Relaxed structures from a DFT study of Cl substituting for Ru at the Σ9 (221)[1-10] symmetric tilt grain boundary in CsCl-type RuAl

They can include metastable forms and reference structures, such as a clean host or a free molecule. Learned potentials proposed many of the starting structures, and made any amorphous part.

A periodic cell (Al72ClRu71), relaxed in r2SCAN with the first 21 atoms held:
144
Lattice="6.328 6.328 0 -6.328 6.328 0 0 0 24.4298" pbc="T T T"
Al 0 2.816 0
Ru -2.109 4.213 0
Ru 2.109 4.213 0
Al -4.219 5.723 0
Al 0 5.723 0
Al 4.219 5.723 0
Al -2.109 9.144 0
Al 2.109 9.144 0
Ru 0 10.541 0
Ru -4.219 7.875 1.265
Ru 0 7.875 1.265
Ru 4.219 7.875 1.265
Al -2.109 6.27 1.67
Al 2.109 6.27 1.67
Al 0 12.598 1.67
Al -2.109 6.27 22.76
Al 2.109 6.27 22.76
Al 0 12.598 22.76
Ru -4.219 7.875 23.165
Ru 0 7.875 23.165
Ru 4.219 7.875 23.165
Ru -4.216 4.913 2.182
Ru 0.003 4.91 2.182
Ru 4.221 4.91 2.184
Al -2.105 3.632 2.634
Al 2.114 3.628 2.642
Al 0.004 9.957 2.638
Ru 0.007 2.124 2.924
Ru -2.106 8.453 2.93
Ru 2.115 8.452 2.925
Al -4.212 7.017 3.683
Al 0.007 7.018 3.671
Al 4.224 7.018 3.669
Ru 0.006 11.975 4.149
Ru 2.116 5.644 4.152
Ru -2.103 5.651 4.15
Al -4.212 4.214 4.623
Al 0.007 4.205 4.629
Al -2.102 10.526 4.637
Ru -2.102 2.831 5.059
Ru 2.117 2.832 5.082
Ru 0.01 9.155 5.069
Al 0.005 1.463 5.527
Al -2.1 7.794 5.541
Al 2.12 7.788 5.533
Ru -4.209 6.349 6.114
Ru 0.013 6.342 6.089
Ru 4.227 6.337 6.082
Al -2.095 4.906 6.625
Al 2.124 4.89 6.639
Al 0.012 11.231 6.627
Ru 0.01 3.531 7.092
Ru -2.084 9.868 7.12
Ru 2.126 9.869 7.077
Al -2.096 2.123 7.508
Al 0.013 8.467 7.537
Al 2.131 2.172 7.552
Ru 0.035 0.72 8.014
Ru -2.105 7.039 8.024
Ru 2.123 7.022 8.021
Al 0.023 5.657 8.525
Al 4.224 5.695 8.53
Al -4.182 5.633 8.573
Ru -2.056 4.193 9.16
Ru 2.126 4.243 9.24
Ru -0.018 10.564 9.167
Al 2.12 9.079 9.425
Al 0.029 2.744 9.542
Al -2.069 9.049 9.561
Ru 0.04 7.737 9.992
Ru -4.205 7.771 10.013
Ru 4.169 7.863 10.014
Al -0.094 0.172 10.417
Al -2.082 6.388 10.47
Al 2.113 6.375 10.529
Ru 4.199 4.8 10.944
Ru -0.061 4.782 10.959
Cl 1.25 10.518 11.311
Al 2.087 3.508 12.119
Ru 0.023 2.044 12.211
Al -4.206 6.935 12.191
Al -0.033 6.934 12.208
Al 4.217 6.923 12.196
Ru -2.125 8.421 12.2
Ru 2.103 8.439 12.241
Al -2.03 3.421 12.614
Al -0.166 9.72 12.993
Ru -4.152 4.791 13.41
Ru 0.04 4.779 13.493
Ru 4.109 4.786 13.495
Al -2.127 6.33 13.907
Al 2.088 6.404 13.891
Al -0.017 12.631 13.92
Ru -4.235 7.728 14.406
Ru -0.027 7.682 14.443
Ru 4.196 7.718 14.405
Al -0.032 2.68 14.873
Al -2.123 9.021 14.901
Al 2.082 9.071 14.9
Ru 2.077 4.192 15.16
Ru -2.111 4.188 15.264
Ru -0.029 10.528 15.346
Al -4.225 5.599 15.854
Al -0.023 5.601 15.938
Al 4.2 5.626 15.919
Ru -0.006 0.67 16.397
Ru -2.133 6.998 16.408
Ru 2.092 7.009 16.391
Al 2.097 2.123 16.863
Al -0.017 8.434 16.897
Al 4.206 8.443 16.873
Ru -0.005 3.486 17.336
Ru -2.129 9.823 17.339
Ru 2.095 9.82 17.346
Al -2.119 4.86 17.803
Al 2.097 4.867 17.782
Al -0.014 11.207 17.838
Ru -4.223 6.316 18.318
Ru -0.009 6.311 18.349
Ru 4.202 6.319 18.341
Al -0.007 1.426 18.891
Al -2.118 7.763 18.895
Al 2.099 7.76 18.892
Ru -2.114 2.799 19.357
Ru 2.101 2.803 19.353
Ru -0.009 9.129 19.366
Al -0.008 4.177 19.802
Al -2.119 10.51 19.801
Al 2.103 10.514 19.802
Ru -2.115 5.626 20.279
Ru 2.101 5.624 20.276
Ru -0.007 11.956 20.289
Al -4.224 6.998 20.75
Al -0.006 6.998 20.765
Al 4.209 6.999 20.761
Ru -0.005 2.111 21.499
Ru -2.116 8.44 21.499
Ru 2.105 8.44 21.497
Al -2.114 3.619 21.788
Al 2.104 3.618 21.787
Al -0.004 9.947 21.794
Ru -4.221 4.9 22.25
Ru 4.214 4.898 22.25
Ru -0.003 4.898 22.25

A periodic cell (Al72ClRu71), relaxed in r2SCAN with the first 21 atoms held:
144
Lattice="6.328 6.328 0 -6.328 6.328 0 0 0 24.4298" pbc="T T T"
Al 0 2.816 0
Ru -2.109 4.213 0
Ru 2.109 4.213 0
Al -4.219 5.723 0
Al 0 5.723 0
Al 4.219 5.723 0
Al -2.109 9.144 0
Al 2.109 9.144 0
Ru 0 10.541 0
Ru -4.219 7.875 1.265
Ru 0 7.875 1.265
Ru 4.219 7.875 1.265
Al -2.109 6.27 1.67
Al 2.109 6.27 1.67
Al 0 12.598 1.67
Al -2.109 6.27 22.76
Al 2.109 6.27 22.76
Al 0 12.598 22.76
Ru -4.219 7.875 23.165
Ru 0 7.875 23.165
Ru 4.219 7.875 23.165
Ru -4.219 4.906 2.181
Ru 0.001 4.901 2.181
Ru 4.22 4.906 2.181
Al -2.109 3.623 2.64
Al 2.113 3.622 2.64
Al 0.002 9.956 2.636
Ru 0.002 2.121 2.925
Ru -2.105 8.445 2.922
Ru 2.11 8.445 2.922
Al -4.219 7.005 3.676
Al 0.001 7.001 3.676
Al 4.222 7.005 3.677
Ru -2.109 5.633 4.147
Ru 2.11 5.633 4.146
Ru 0.001 11.965 4.151
Al 0 4.197 4.635
Al -2.111 10.524 4.625
Al 2.112 10.524 4.625
Ru -2.105 2.813 5.071
Ru 2.105 2.814 5.07
Ru 0 9.142 5.061
Al -2.106 7.772 5.521
Al 2.106 7.772 5.52
Al 0.001 1.435 5.552
Ru -4.212 6.323 6.096
Ru 0.001 6.337 6.107
Ru 4.213 6.323 6.097
Al -2.102 4.874 6.631
Al 2.103 4.873 6.631
Al 0.001 11.204 6.613
Ru 0.001 3.513 7.097
Ru -2.11 9.824 7.082
Ru 2.112 9.824 7.083
Al -2.081 2.128 7.545
Al 2.083 2.128 7.544
Al 0 8.46 7.532
Ru 0 0.636 8.039
Ru -2.109 7.02 8.035
Ru 2.11 7.02 8.035
Al -4.197 5.622 8.531
Al 4.198 5.622 8.532
Al 0 5.676 8.527
Ru -2.026 4.224 9.224
Ru 2.027 4.223 9.223
Ru 0 10.546 9.195
Al 0 2.634 9.509
Al -2.246 9.096 9.45
Al 2.245 9.096 9.452
Ru -4.204 7.729 10.012
Ru 4.204 7.729 10.012
Al 0 0.03 10.542
Al -2.14 6.331 10.539
Al 2.141 6.33 10.539
Cl -0.001 8.844 10.823
Ru 0.001 4.702 10.925
Ru -4.181 4.791 10.958
Ru 4.183 4.79 10.96
Ru -0.001 2.13 12.208
Al -0.001 6.766 12.161
Al -4.222 6.955 12.21
Al 4.22 6.955 12.21
Ru -2.04 8.439 12.21
Ru 2.039 8.438 12.21
Al -2.141 3.498 12.284
Al 2.14 3.498 12.275
Al -0.001 9.926 13.025
Ru 0 4.726 13.52
Ru -4.165 4.837 13.482
Ru 4.163 4.836 13.483
Al -0.001 0.041 13.915
Al -2.1 6.384 13.904
Al 2.099 6.385 13.905
Ru -0.001 7.727 14.361
Ru -4.193 7.78 14.394
Ru 4.193 7.78 14.394
Al -0.001 2.678 14.89
Al -2.076 9.081 14.889
Al 2.075 9.082 14.889
Ru -2.095 4.211 15.196
Ru 2.095 4.21 15.194
Ru 0 10.589 15.381
Al -4.204 5.666 15.908
Al 0 5.651 15.919
Al 4.203 5.667 15.909
Ru 0 0.703 16.395
Ru -2.103 7.04 16.388
Ru 2.103 7.041 16.388
Al -2.112 2.142 16.871
Al 2.111 2.142 16.871
Al 0 8.46 16.87
Ru 0 3.52 17.331
Ru -2.114 9.849 17.338
Ru 2.113 9.85 17.339
Al -2.108 4.895 17.786
Al 2.107 4.895 17.785
Al 0 11.238 17.852
Ru -4.21 6.341 18.339
Ru -0.001 6.338 18.34
Ru 4.21 6.341 18.339
Al 0 1.448 18.888
Al -2.11 7.782 18.889
Al 2.109 7.782 18.888
Ru -2.105 2.823 19.353
Ru 2.104 2.824 19.353
Ru 0 9.145 19.359
Al -0.001 4.2 19.797
Al -2.11 10.527 19.799
Al 2.11 10.527 19.8
Ru -2.109 5.641 20.277
Ru 2.107 5.64 20.277
Ru -0.001 11.972 20.292
Al -4.217 7.015 20.757
Al -0.001 7.012 20.76
Al 4.217 7.015 20.757
Ru 0 2.122 21.501
Ru -2.11 8.449 21.499
Ru 2.11 8.448 21.498
Al -2.11 3.625 21.787
Al 2.109 3.625 21.787
Al 0 9.952 21.789
Ru -4.218 4.906 22.248
Ru 0 4.906 22.246
Ru 4.217 4.906 22.247

A periodic cell (Al72ClRu71), relaxed in r2SCAN with the first 21 atoms held:
144
Lattice="6.328 6.328 0 -6.328 6.328 0 0 0 24.4298" pbc="T T T"
Al 0 2.816 0
Ru -2.109 4.213 0
Ru 2.109 4.213 0
Al -4.219 5.723 0
Al 0 5.723 0
Al 4.219 5.723 0
Al -2.109 9.144 0
Al 2.109 9.144 0
Ru 0 10.541 0
Ru -4.219 7.875 1.265
Ru 0 7.875 1.265
Ru 4.219 7.875 1.265
Al -2.109 6.27 1.67
Al 2.109 6.27 1.67
Al 0 12.598 1.67
Al -2.109 6.27 22.76
Al 2.109 6.27 22.76
Al 0 12.598 22.76
Ru -4.219 7.875 23.165
Ru 0 7.875 23.165
Ru 4.219 7.875 23.165
Ru -4.216 4.906 2.182
Ru 0 4.905 2.182
Ru 4.217 4.905 2.182
Al -2.105 3.62 2.649
Al 2.106 3.62 2.649
Al 0.001 9.95 2.635
Ru 0 2.117 2.945
Ru -2.115 8.448 2.933
Ru 2.117 8.449 2.933
Al -4.213 7.014 3.686
Al 0 7.011 3.669
Al 4.212 7.014 3.686
Ru -2.107 5.633 4.15
Ru 2.107 5.633 4.149
Ru -0.001 11.976 4.124
Al 0 4.172 4.63
Al -2.106 10.534 4.63
Al 2.104 10.535 4.63
Ru -2.12 2.824 5.091
Ru 2.119 2.823 5.091
Ru -0.001 9.148 5.066
Al 0 1.448 5.54
Al -2.107 7.756 5.541
Al 2.106 7.757 5.54
Ru -4.228 6.33 6.109
Ru 0 6.289 6.075
Ru 4.228 6.33 6.108
Al 0 11.249 6.54
Al -2.108 4.907 6.647
Al 2.108 4.907 6.646
Ru 0 3.515 7.113
Ru -2.105 9.84 7.107
Ru 2.106 9.841 7.106
Al 0 8.362 7.453
Al -2.104 2.136 7.57
Al 2.105 2.136 7.569
Ru 0 0.701 8.047
Ru -2.092 7.063 8.055
Ru 2.092 7.062 8.054
Al -4.138 5.685 8.531
Al 0 5.654 8.541
Al 4.139 5.684 8.53
Ru -2.145 4.227 9.2
Ru 2.144 4.227 9.2
Al -0.001 2.775 9.569
Al -2.267 8.985 9.612
Al 2.268 8.985 9.612
Cl 0.001 10.209 9.666
Ru -4.271 7.718 10.04
Ru 4.271 7.716 10.04
Ru 0.001 7.81 10.034
Al 0 0.171 10.604
Al -2.137 6.339 10.556
Al 2.137 6.339 10.555
Ru -4.465 4.744 10.985
Ru 4.466 4.744 10.984
Ru 0.003 4.831 10.964
Al -2.152 3.548 11.92
Al 2.153 3.547 11.925
Al -4.213 6.94 12.244
Al -0.001 6.934 12.219
Al 4.213 6.94 12.244
Ru -2.104 8.426 12.227
Ru 2.104 8.427 12.228
Ru -0.001 2.18 12.254
Al -0.001 9.794 12.787
Ru -4.136 4.796 13.5
Ru -0.001 4.76 13.511
Ru 4.135 4.796 13.499
Al 0 0.026 13.915
Al -2.094 6.389 13.903
Al 2.093 6.389 13.903
Ru -4.215 7.748 14.436
Ru 0 7.731 14.431
Ru 4.215 7.747 14.437
Al 0 2.684 14.899
Al -2.091 9.049 14.885
Al 2.09 9.049 14.886
Ru -2.092 4.201 15.173
Ru 2.092 4.201 15.173
Ru -0.001 10.564 15.277
Al -4.217 5.647 15.915
Al 0 5.631 15.921
Al 4.216 5.647 15.915
Ru 0 0.689 16.413
Ru -2.107 7.02 16.397
Ru 2.107 7.02 16.397
Al -2.111 2.134 16.884
Al 2.111 2.134 16.884
Al 0 8.463 16.883
Ru 0 3.509 17.334
Ru -2.112 9.836 17.329
Ru 2.111 9.837 17.33
Al -2.11 4.879 17.782
Al 2.11 4.879 17.783
Al 0 11.213 17.819
Ru -4.214 6.328 18.339
Ru 0 6.326 18.338
Ru 4.214 6.327 18.34
Al 0 1.443 18.899
Al -2.109 7.775 18.892
Al 2.109 7.775 18.891
Ru -2.107 2.817 19.354
Ru 2.107 2.817 19.354
Ru 0.001 9.14 19.356
Al 0 4.192 19.801
Al -2.109 10.518 19.798
Al 2.109 10.519 19.798
Ru -2.11 5.635 20.274
Ru 2.11 5.635 20.274
Ru 0 11.964 20.285
Al -4.218 7.01 20.758
Al 0 7.008 20.758
Al 4.218 7.01 20.758
Ru 0.001 2.118 21.504
Ru -2.108 8.445 21.499
Ru 2.109 8.445 21.499
Al -2.109 3.624 21.788
Al 2.11 3.624 21.788
Al 0 9.951 21.789
Ru -4.218 4.904 22.247
Ru 0 4.906 22.247
Ru 4.218 4.905 22.247

A periodic cell (Al72ClRu71), relaxed in r2SCAN with the first 21 atoms held:
144
Lattice="6.328 6.328 0 -6.328 6.328 0 0 0 24.4298" pbc="T T T"
Al 0 2.816 0
Ru -2.109 4.213 0
Ru 2.109 4.213 0
Al -4.219 5.723 0
Al 0 5.723 0
Al 4.219 5.723 0
Al -2.109 9.144 0
Al 2.109 9.144 0
Ru 0 10.541 0
Ru -4.219 7.875 1.265
Ru 0 7.875 1.265
Ru 4.219 7.875 1.265
Al -2.109 6.27 1.67
Al 2.109 6.27 1.67
Al 0 12.598 1.67
Al -2.109 6.27 22.76
Al 2.109 6.27 22.76
Al 0 12.598 22.76
Ru -4.219 7.875 23.165
Ru 0 7.875 23.165
Ru 4.219 7.875 23.165
Ru -4.223 4.903 2.166
Ru -0.005 4.9 2.176
Ru 4.211 4.9 2.177
Al -2.115 3.623 2.63
Al 2.1 3.62 2.634
Al -0.008 9.955 2.623
Ru -0.008 2.113 2.924
Ru -2.119 8.445 2.918
Ru 2.1 8.441 2.911
Al -4.232 6.999 3.666
Al -0.013 7.003 3.661
Al 4.206 7.001 3.664
Ru -2.117 5.633 4.139
Ru 2.096 5.626 4.137
Ru -0.017 11.959 4.143
Al -0.014 4.176 4.624
Al -2.128 10.509 4.626
Al 2.097 10.525 4.574
Ru -0.017 9.145 5.044
Ru -2.126 2.808 5.053
Ru 2.094 2.801 5.062
Al -0.019 1.427 5.539
Al -2.125 7.763 5.532
Al 2.091 7.762 5.499
Ru -4.237 6.314 6.083
Ru -0.018 6.312 6.07
Ru 4.196 6.316 6.08
Al -2.109 4.882 6.619
Al 2.088 4.857 6.603
Al -0.04 11.214 6.637
Ru 2.088 9.859 6.989
Ru -0.021 3.48 7.088
Ru -2.13 9.82 7.093
Al 2.085 2.089 7.535
Al 4.193 8.448 7.521
Al -0.022 8.453 7.479
Ru -2.119 7.006 8.028
Ru 2.076 7.006 7.986
Ru -0.053 0.68 8.057
Al -4.25 5.629 8.49
Al -0.014 5.605 8.502
Al 4.173 5.63 8.513
Ru 2.082 4.142 9.12
Ru -2.131 4.195 9.168
Al 2.07 9.098 9.266
Ru -0.047 10.471 9.251
Al -0.02 2.71 9.569
Al -2.177 9.028 9.557
Ru -0.013 7.749 9.945
Ru -4.244 7.706 10.017
Ru 4.145 7.76 10.03
Al 2.068 6.209 10.37
Al -0.003 0.041 10.51
Al -2.129 6.357 10.505
Ru -4.246 4.813 10.909
Ru 4.246 4.784 10.943
Ru -0.065 4.79 10.95
Cl 2.557 8.909 11.64
Al 2.114 3.483 11.874
Ru -0.001 2.105 12.219
Al -0.062 6.943 12.182
Al 4.378 6.865 12.243
Al -4.204 6.963 12.23
Ru -2.076 8.448 12.203
Al -0.124 9.97 12.694
Al -1.879 3.605 12.863
Ru -4.196 4.836 13.464
Ru 4.083 4.808 13.507
Ru 0.196 4.851 13.484
Al -2.058 6.352 13.929
Al -6.296 6.355 13.954
Al 2.143 6.404 14.051
Ru -4.184 7.764 14.435
Ru 0.052 7.778 14.396
Ru 4.247 7.754 14.446
Al 0.033 2.75 14.879
Al -2.068 9.051 14.879
Al 2.143 9.12 15.007
Ru -2.068 4.224 15.313
Ru 2.146 4.177 15.276
Ru 0.007 10.544 15.277
Al -4.197 5.646 15.905
Al 4.246 5.64 15.94
Al 0.035 5.651 15.925
Ru 0.025 0.713 16.413
Ru -2.081 7.032 16.405
Ru 2.135 7.044 16.449
Al -2.091 2.149 16.917
Al -4.193 8.456 16.904
Al 0.027 8.474 16.895
Ru 0.024 3.519 17.356
Ru -2.087 9.841 17.354
Ru 2.127 9.865 17.386
Al -2.083 4.907 17.833
Al 2.132 4.886 17.818
Al 0.014 11.232 17.818
Ru -4.201 6.336 18.342
Ru 0.022 6.341 18.352
Ru 4.239 6.339 18.357
Al 0.02 1.451 18.907
Al -2.093 7.774 18.901
Al 2.127 7.787 18.923
Ru -2.09 2.825 19.379
Ru 2.127 2.821 19.374
Ru 0.013 9.151 19.372
Al -4.205 4.206 19.825
Al 0.016 4.2 19.809
Al -2.095 10.526 19.809
Ru -2.095 5.642 20.295
Ru 2.122 5.64 20.29
Ru 0.011 11.969 20.291
Al -4.207 7.008 20.759
Al 0.011 7.014 20.766
Al 4.232 7.013 20.768
Ru 0.013 2.123 21.513
Ru -2.103 8.449 21.51
Ru 2.119 8.451 21.513
Al -2.101 3.628 21.802
Al 2.118 3.629 21.8
Al 0.007 9.955 21.798
Ru -4.213 4.908 22.255
Ru 0.006 4.906 22.252
Ru 4.224 4.905 22.252

A slab (Al72ClRu71, net moment 4.8 μB), relaxed in r2SCAN with the first 21 atoms held:
144
Lattice="6.328 6.328 0 -6.328 6.328 0 0 0 36.23" pbc="T T F"
Al -2.109 6.254 15.664
Al 2.109 6.254 15.664
Al 0 12.582 15.664
Ru -4.219 7.867 16.067
Ru 0 7.867 16.067
Ru 4.219 7.867 16.067
Ru -2.109 4.2 17.331
Ru 2.109 4.2 17.331
Al -4.219 5.71 17.33
Al 0 5.71 17.33
Al 4.219 5.71 17.33
Ru 0 10.528 17.331
Al 0 2.807 17.37
Al -2.109 9.135 17.37
Al 2.109 9.135 17.37
Ru -4.219 7.859 18.601
Ru 0 7.859 18.601
Ru 4.219 7.859 18.601
Al -2.109 6.256 18.995
Al 2.109 6.256 18.995
Al 0 12.584 18.995
Cl -0.455 11.973 4.676
Ru 4.315 5.031 6.436
Ru -0.019 5.022 6.519
Al -6.19 6.406 6.757
Al 2.156 6.431 6.844
Al -2.208 6.397 6.862
Ru -0.009 7.663 7.278
Ru 4.233 7.707 7.294
Ru -4.209 7.771 7.31
Al 2.101 9.135 7.745
Al 0.004 2.724 7.779
Al -2.115 9.105 7.761
Ru 2.081 4.238 8.047
Ru -2.029 4.181 8.103
Ru -0.071 10.514 8.12
Al -4.218 5.569 8.666
Al 4.188 5.647 8.833
Al 0 5.666 8.885
Ru 0.022 0.659 9.254
Ru -2.141 7.017 9.291
Ru 2.109 7.04 9.282
Al 2.096 2.13 9.746
Al -0.009 8.432 9.75
Al 4.229 8.424 9.754
Ru -0.001 3.498 10.223
Ru -2.118 9.828 10.217
Ru 2.11 9.834 10.181
Al -2.112 4.876 10.676
Al 2.105 4.887 10.673
Al 0.001 11.204 10.677
Ru -4.216 6.311 11.173
Ru 4.215 6.315 11.233
Ru 0 6.324 11.251
Al 0.004 1.42 11.753
Al -2.114 7.763 11.779
Al 2.111 7.773 11.774
Ru -2.105 2.809 12.236
Ru 2.106 2.813 12.229
Ru -0.003 9.141 12.236
Al 0.001 4.177 12.695
Al -2.113 10.508 12.691
Al 2.111 10.514 12.671
Ru -2.111 5.63 13.168
Ru 2.108 5.634 13.168
Ru 0.001 11.957 13.167
Al -4.22 7.001 13.624
Al -0.001 7.013 13.661
Al 4.22 7.009 13.652
Ru 0.01 2.104 14.395
Ru -2.119 8.435 14.399
Ru 2.111 8.44 14.399
Al -2.105 3.611 14.675
Al 2.109 3.615 14.674
Al -0.002 9.939 14.677
Ru -4.218 4.898 15.136
Ru 0 4.896 15.143
Ru 4.219 4.897 15.141
Ru -4.219 4.89 19.518
Ru 0 4.89 19.518
Ru 4.218 4.89 19.518
Al -2.109 3.608 19.982
Al 2.109 3.607 19.982
Al -0.001 9.935 19.982
Ru -0.001 2.097 20.279
Ru -2.11 8.425 20.278
Ru 2.109 8.425 20.277
Al -4.219 6.988 21.03
Al -0.001 6.988 21.029
Al 4.218 6.988 21.029
Ru -2.11 5.624 21.489
Ru 2.108 5.624 21.489
Ru -0.001 11.952 21.489
Al -0.001 4.188 21.975
Al -2.11 10.516 21.975
Al 2.108 10.516 21.975
Ru -2.11 2.798 22.42
Ru 2.109 2.798 22.42
Ru 0 9.126 22.42
Al -0.001 1.427 22.899
Al -2.11 7.755 22.899
Al 2.109 7.755 22.899
Ru -4.22 6.322 23.477
Ru -0.001 6.322 23.477
Ru 4.217 6.322 23.477
Al -2.11 4.882 23.955
Al 2.109 4.882 23.954
Al -0.001 11.21 23.955
Ru 0 3.507 24.443
Ru -2.11 9.835 24.443
Ru 2.109 9.835 24.443
Al -2.11 2.123 24.914
Al 2.109 2.123 24.914
Al 0 8.45 24.914
Ru 0 0.68 25.411
Ru -2.109 7.008 25.411
Ru 2.109 7.008 25.411
Al -4.219 5.586 25.973
Al 0 5.586 25.973
Al 4.218 5.586 25.973
Ru -2.11 4.217 26.447
Ru 2.108 4.217 26.447
Ru -0.001 10.544 26.447
Al -0.001 2.788 26.903
Al -2.11 9.116 26.903
Al 2.108 9.116 26.903
Ru -4.219 7.711 27.359
Ru -0.001 7.711 27.359
Ru 4.218 7.711 27.359
Al -0.001 0 27.901
Al -2.11 6.328 27.902
Al 2.108 6.328 27.901
Ru -4.22 4.895 28.494
Ru -0.001 4.895 28.494
Ru 4.217 4.895 28.494
Al -2.11 3.473 28.87
Al 2.109 3.473 28.87
Al -0.001 9.801 28.87
Ru 0 2.109 29.372
Ru -2.11 8.437 29.372
Ru 2.109 8.437 29.372
Al -4.22 7.091 29.735
Al -0.001 7.091 29.735
Al 4.218 7.091 29.735

A slab (Al72ClRu71, net moment 5.9 μB), relaxed in r2SCAN with the first 21 atoms held:
144
Lattice="6.328 6.328 0 -6.328 6.328 0 0 0 36.23" pbc="T T F"
Al -2.109 6.254 15.664
Al 2.109 6.254 15.664
Al 0 12.582 15.664
Ru -4.219 7.867 16.067
Ru 0 7.867 16.067
Ru 4.219 7.867 16.067
Ru -2.109 4.2 17.331
Ru 2.109 4.2 17.331
Al -4.219 5.71 17.33
Al 0 5.71 17.33
Al 4.219 5.71 17.33
Ru 0 10.528 17.331
Al 0 2.807 17.37
Al -2.109 9.135 17.37
Al 2.109 9.135 17.37
Ru -4.219 7.859 18.601
Ru 0 7.859 18.601
Ru 4.219 7.859 18.601
Al -2.109 6.256 18.995
Al 2.109 6.256 18.995
Al 0 12.584 18.995
Cl -3.379 6.889 5.018
Ru 0.05 4.963 6.505
Ru 4.196 4.963 6.512
Al -2.104 6.348 6.8
Al 2.129 6.482 6.808
Al -0.005 0.042 6.882
Ru -4.276 7.756 7.171
Ru 0.015 7.706 7.285
Ru 4.227 7.721 7.292
Al 2.12 9.176 7.729
Al 0.01 2.719 7.808
Al -2.121 9.035 7.798
Ru -2.024 4.171 8.1
Ru 2.113 4.231 8.059
Ru -0.077 10.494 8.107
Al -4.222 5.568 8.633
Al 0.007 5.668 8.86
Al 4.218 5.673 8.862
Ru -2.152 6.991 9.238
Ru 0.038 0.68 9.294
Ru 2.112 7.043 9.272
Al 2.111 2.126 9.726
Al -2.099 2.102 9.766
Al -0.017 8.424 9.758
Ru 0.011 3.507 10.232
Ru -2.119 9.829 10.219
Ru 2.107 9.834 10.182
Al -2.112 4.874 10.671
Al 2.112 4.9 10.683
Al 0.001 11.198 10.679
Ru -4.215 6.311 11.16
Ru -0.002 6.321 11.24
Ru 4.222 6.321 11.245
Al 0.005 1.432 11.782
Al -2.114 7.754 11.755
Al 2.108 7.771 11.768
Ru -2.108 2.812 12.24
Ru 2.11 2.813 12.224
Ru -0.005 9.137 12.238
Al 0.001 4.183 12.697
Al -2.112 10.506 12.694
Al 2.107 10.517 12.669
Ru -2.115 5.631 13.167
Ru 2.108 5.637 13.171
Ru 0.002 11.956 13.169
Al -4.219 7.001 13.618
Al -0.003 7.01 13.655
Al 4.221 7.01 13.658
Ru 0.01 2.107 14.399
Ru -2.118 8.433 14.396
Ru 2.109 8.441 14.401
Al -2.106 3.612 14.677
Al 2.11 3.614 14.671
Al -0.003 9.939 14.676
Ru -4.218 4.898 15.136
Ru 0 4.897 15.143
Ru 4.218 4.896 15.143
Ru -4.218 4.89 19.518
Ru 0 4.89 19.518
Ru 4.218 4.89 19.518
Al -2.109 3.607 19.982
Al 2.109 3.607 19.982
Al 0 9.935 19.982
Ru 0 2.097 20.279
Ru -2.11 8.425 20.279
Ru 2.109 8.425 20.277
Al -4.219 6.988 21.03
Al -0.001 6.988 21.029
Al 4.218 6.988 21.029
Ru -2.11 5.624 21.489
Ru 2.109 5.624 21.489
Ru -0.001 11.952 21.489
Al 0 4.188 21.976
Al -2.11 10.516 21.975
Al 2.109 10.516 21.975
Ru -2.11 2.798 22.42
Ru 2.109 2.798 22.42
Ru 0 9.126 22.42
Al 0 1.427 22.899
Al -2.11 7.755 22.899
Al 2.109 7.755 22.899
Ru -4.219 6.322 23.477
Ru -0.001 6.322 23.477
Ru 4.218 6.321 23.477
Al -2.11 4.882 23.955
Al 2.109 4.882 23.955
Al 0 11.21 23.955
Ru 0 3.507 24.443
Ru -2.109 9.835 24.443
Ru 2.109 9.835 24.443
Al -2.109 2.123 24.914
Al 2.109 2.123 24.914
Al 0 8.451 24.914
Ru 0 0.68 25.411
Ru -2.109 7.008 25.411
Ru 2.11 7.008 25.411
Al -4.219 5.586 25.973
Al 0 5.586 25.973
Al 4.219 5.586 25.973
Ru -2.11 4.217 26.448
Ru 2.109 4.217 26.448
Ru -0.001 10.545 26.448
Al 0 2.788 26.904
Al -2.11 9.116 26.904
Al 2.109 9.116 26.904
Ru -4.219 7.711 27.359
Ru 0 7.711 27.359
Ru 4.218 7.711 27.359
Al -0.001 0 27.902
Al -2.11 6.328 27.902
Al 2.109 6.328 27.902
Ru -4.22 4.895 28.494
Ru -0.001 4.895 28.494
Ru 4.218 4.895 28.494
Al -2.11 3.473 28.87
Al 2.109 3.473 28.87
Al 0 9.801 28.87
Ru 0 2.109 29.372
Ru -2.109 8.437 29.372
Ru 2.109 8.437 29.372
Al -4.219 7.091 29.735
Al -0.001 7.091 29.735
Al 4.218 7.091 29.735
